Relaxed structures: Fd-3m La2Zr2O7(110) on F-43m ScNiBi(110)

1 cell of La2Zr2O7(110) on 3 of ScNiBi(110), with [1-10] along [1-1-2]; the film is strained by −0.5% and −0.5% in the plane and +0.5% along its normal. The learned potential PET-MAD placed the film on the substrate, for up to three pairs of terminations. DFT then relaxed up to 6 Å on each side of the interface, with the rest of the substrate held and the rest of the film rigid, and the same atoms of each slab alone.

The interface (33 Bi, 20 La, 33 Ni, 70 O, 33 Sc and 20 Zr atoms), relaxed in r2SCAN+rVV10:
209
Lattice="4.3807 6.1952 0 -8.7614 6.1952 0 0 0 57.6" pbc="T T F"
Bi -4.38 3.163 6.968
Bi 0.001 3.163 6.968
Bi -4.38 9.358 6.968
Sc -0.003 0.108 7.275
Ni -2.189 1.647 7.345
Sc -4.384 6.303 7.275
Sc -0.003 6.303 7.275
Ni -6.57 7.842 7.345
Ni -2.19 7.842 7.345
Sc -2.188 3.093 9.292
Ni -4.38 4.637 9.335
Ni 0 4.637 9.335
Sc -6.569 9.289 9.292
Sc -2.188 9.289 9.292
Ni -4.38 10.832 9.335
Bi -6.574 6.178 9.373
Bi -2.193 6.178 9.373
Bi 2.188 6.178 9.373
Sc 0 0.001 11.538
Ni -2.189 1.552 11.543
Bi -4.381 3.099 11.525
Bi 0 3.099 11.525
Sc -4.381 6.196 11.538
Sc 0 6.196 11.538
Ni -6.57 7.748 11.543
Ni -2.189 7.748 11.543
Bi -4.381 9.294 11.525
Sc -2.19 3.098 13.709
Sc 2.19 3.098 13.709
Ni -4.381 4.646 13.709
Ni 0 4.646 13.709
Bi -6.571 6.195 13.709
Bi -2.19 6.195 13.709
Bi 2.19 6.195 13.709
Sc -2.19 9.293 13.709
Ni -4.381 10.842 13.709
Sc 0 0 15.899
Ni -2.19 1.549 15.899
Bi -4.381 3.098 15.899
Bi 0 3.098 15.899
Sc -4.381 6.195 15.899
Sc 0 6.195 15.899
Ni -6.571 7.744 15.899
Ni -2.19 7.744 15.899
Bi -4.381 9.293 15.899
Sc -2.19 3.098 18.09
Sc 2.19 3.098 18.09
Ni -4.381 4.646 18.09
Ni 0 4.646 18.09
Bi -6.571 6.195 18.09
Bi -2.19 6.195 18.09
Bi 2.19 6.195 18.09
Sc -2.19 9.293 18.09
Ni -4.381 10.842 18.09
Sc 0 0 20.28
Ni -2.19 1.549 20.28
Bi -4.381 3.098 20.28
Bi 0 3.098 20.28
Sc -4.381 6.195 20.28
Sc 0 6.195 20.28
Ni -6.571 7.744 20.28
Ni -2.19 7.744 20.28
Bi -4.381 9.293 20.28
Sc -2.19 3.098 22.47
Sc 2.19 3.098 22.47
Ni -4.381 4.646 22.47
Ni 0 4.646 22.47
Bi -6.571 6.195 22.47
Bi -2.19 6.195 22.47
Bi 2.19 6.195 22.47
Sc -2.19 9.293 22.47
Ni -4.381 10.842 22.47
Bi 0 3.108 24.629
Sc 0.027 6.223 24.648
Ni -6.564 7.734 24.64
Sc -4.381 6.202 24.667
Sc 4.359 6.204 24.684
Ni -2.196 7.741 24.654
Ni 2.192 7.741 24.686
Bi -4.353 9.3 24.65
Bi -0.022 9.301 24.652
Ni 0.033 4.743 26.69
Sc -2.288 3.09 26.821
Ni -4.392 4.665 26.843
Bi -6.594 6.141 26.826
Bi -2.163 6.158 26.826
Sc -6.489 9.312 26.758
Sc -2.194 9.258 26.907
Ni -4.376 10.851 26.863
Bi 2.227 6.208 26.972
Bi 0.004 3.015 28.583
Ni -6.499 7.762 28.823
Sc -4.378 6.265 28.908
Ni -2.203 7.782 28.877
Sc -0.042 6.186 29.127
Bi -4.397 3.179 29.177
Bi -4.39 9.299 29.229
Sc -8.573 6.159 29.3
Ni 2.233 7.663 29.25
O 0.153 5.692 31.053
O -2.026 1.988 31.18
O 0.011 0.126 31.404
Zr 2.149 6.143 31.501
La 0.327 2.813 31.563
O 2.321 4.168 32.056
La -3.323 3.135 32.882
O -6.76 7.752 32.873
O -3.459 5.518 33.218
La -1.086 6.119 33.234
O -3.61 10.148 33.198
O -0.976 3.705 33.271
Zr -7.654 5.934 33.26
O 1.5 6.695 33.316
O -0.941 8.37 33.295
Zr -5.398 9.213 33.384
O -0.147 0.383 34.642
O -6.319 5.506 34.752
O 2.395 3.92 34.885
O -4.465 8.121 34.864
Zr -4.26 6.02 35.056
La -2.069 9.139 35.091
Zr 2.198 6.068 35.184
La -0.115 3.037 35.278
O -4.088 4.005 35.498
O 0.249 5.523 35.493
O -2.299 6.552 35.502
O -2.228 1.836 35.659
O 1.15 2.192 37.078
Zr -3.224 2.958 37.076
O -1.415 4.005 37.075
O 2.961 5.561 37.076
La -7.605 6.056 37.077
Zr -1.034 6.057 37.077
O -5.029 6.548 37.078
O -0.655 8.11 37.081
La -5.415 9.153 37.077
O -3.218 9.922 37.077
O -2.313 1.922 38.668
O -4.133 3.996 38.665
O 0.244 5.549 38.667
O -2.31 6.563 38.67
La 0.061 2.959 38.993
Zr -4.317 6.056 38.993
Zr 2.252 6.056 38.993
La -2.129 9.155 38.994
O -0.12 0.366 39.318
O 2.437 3.994 39.32
O -6.325 5.555 39.32
O -4.503 8.118 39.32
La -3.224 2.957 40.91
O -1.028 3.727 40.91
O -3.61 5.561 40.909
Zr -7.605 6.057 40.91
La -1.034 6.056 40.909
O 1.542 6.548 40.91
O -7.226 8.11 40.913
O -1.04 8.387 40.91
Zr -5.414 9.153 40.909
O -3.605 10.201 40.908
O -0.12 0.367 42.502
O 2.438 3.996 42.498
O -6.327 5.549 42.5
O -4.503 8.118 42.501
La 0.062 2.96 42.826
Zr -4.319 6.056 42.825
Zr 2.254 6.056 42.826
La -2.13 9.154 42.825
O -2.312 1.923 43.153
O -4.134 3.994 43.152
O 0.246 5.556 43.153
O -2.311 6.561 43.151
O 1.15 2.192 44.743
Zr -3.224 2.958 44.742
O -1.415 4.005 44.74
O 2.961 5.561 44.741
La -7.605 6.056 44.742
Zr -1.034 6.057 44.742
O -5.029 6.548 44.743
O -0.655 8.11 44.746
La -5.415 9.153 44.742
O -3.218 9.922 44.742
O -2.292 1.929 46.306
O -4.13 4.004 46.282
O 0.251 5.523 46.309
O -2.321 6.562 46.285
La -0.051 3.035 46.552
Zr 2.194 6.1 46.576
Zr -4.264 6.015 46.779
La -2.119 9.15 46.792
O -0.138 0.412 46.958
O 2.4 3.999 46.954
O -6.305 5.552 47.08
O -4.504 8.099 47.075
Zr -7.772 6.057 48.485
O 1.542 6.564 48.489
O -0.918 8.298 48.512
Zr -5.468 9.311 48.48
La -3.216 2.986 48.648
O -0.82 3.58 48.607
O -3.373 5.389 48.562
La -1.055 6.041 48.638
O -3.656 10.236 48.567
O -6.996 7.951 48.824
O -0.177 0.295 50.094
O 2.494 4.073 50.09
Zr 2.098 6.171 50.325
La 0.22 2.866 50.433
O 0.205 5.419 50.648
O -2.218 2.006 50.655

The strained slab of Fd-3m La2Zr2O7(110) alone (20 La, 70 O and 20 Zr atoms), relaxed in r2SCAN+rVV10:
110
Lattice="4.3807 6.1952 0 -8.7614 6.1952 0 0 0 33.6" pbc="T T F"
O -2.191 2.003 7.061
O 0.219 5.402 7.063
La 0.207 2.87 7.279
Zr 2.102 6.17 7.38
O -0.164 0.291 7.611
O 2.503 4.065 7.614
O -6.996 7.954 8.884
La -3.216 2.988 9.063
O -0.848 3.607 9.11
O -3.388 5.403 9.138
La -1.054 6.046 9.068
O -3.645 10.229 9.13
Zr -7.756 6.05 9.219
O 1.543 6.563 9.212
O -0.93 8.31 9.17
Zr -5.455 9.304 9.222
O -6.303 5.547 10.637
O -4.499 8.102 10.642
O -0.131 0.417 10.741
O 2.398 3.994 10.743
Zr -4.261 6.018 10.929
La -2.108 9.144 10.928
La -0.026 3.026 11.147
Zr 2.203 6.096 11.131
O -2.289 1.923 11.399
O -4.121 3.996 11.41
O 0.259 5.528 11.398
O -2.308 6.563 11.409
O 1.159 2.19 12.968
Zr -3.215 2.956 12.967
O -1.406 4.004 12.966
O 2.97 5.56 12.967
La -7.596 6.054 12.967
Zr -1.025 6.055 12.968
O -5.021 6.547 12.968
O -0.646 8.108 12.972
La -5.406 9.151 12.968
O -3.209 9.92 12.968
O -2.304 1.921 14.559
O -4.125 3.994 14.556
O 0.253 5.547 14.558
O -2.301 6.561 14.561
La 0.069 2.957 14.883
Zr -4.308 6.054 14.884
Zr 2.26 6.055 14.883
La -2.12 9.153 14.884
O -0.112 0.364 15.209
O 2.446 3.993 15.21
O -6.317 5.554 15.211
O -4.494 8.117 15.211
La -3.216 2.956 16.801
O -1.019 3.725 16.8
O -3.601 5.559 16.8
Zr -7.596 6.055 16.8
La -1.025 6.054 16.8
O 1.55 6.547 16.801
O -7.217 8.108 16.804
O -1.032 8.385 16.801
Zr -5.406 9.151 16.8
O -3.597 10.199 16.798
O -0.111 0.366 18.393
O 2.446 3.994 18.389
O -6.318 5.547 18.391
O -4.495 8.116 18.391
La 0.07 2.958 18.717
Zr -4.311 6.055 18.716
Zr 2.263 6.054 18.717
La -2.121 9.152 18.716
O -2.304 1.921 19.043
O -4.125 3.993 19.043
O 0.254 5.554 19.044
O -2.302 6.56 19.042
O 1.159 2.19 20.634
Zr -3.215 2.956 20.632
O -1.406 4.004 20.631
O 2.97 5.56 20.632
La -7.596 6.054 20.633
Zr -1.025 6.055 20.633
O -5.021 6.547 20.634
O -0.646 8.108 20.637
La -5.406 9.151 20.633
O -3.209 9.92 20.633
O -2.283 1.927 22.197
O -4.122 4.002 22.173
O 0.259 5.521 22.199
O -2.312 6.56 22.176
La -0.042 3.033 22.443
Zr 2.203 6.098 22.467
Zr -4.256 6.013 22.67
La -2.11 9.149 22.682
O -0.13 0.411 22.848
O 2.408 3.997 22.844
O -6.297 5.55 22.97
O -4.496 8.097 22.965
Zr -7.764 6.055 24.376
O 1.551 6.562 24.38
O -0.909 8.296 24.403
Zr -5.46 9.309 24.371
La -3.208 2.984 24.539
O -0.811 3.579 24.498
O -3.364 5.387 24.453
La -1.046 6.039 24.528
O -3.648 10.234 24.458
O -6.988 7.949 24.714
O -0.169 0.293 25.984
O 2.503 4.071 25.981
Zr 2.106 6.169 26.216
La 0.228 2.864 26.324
O -2.209 2.004 26.546
O 0.213 5.417 26.538
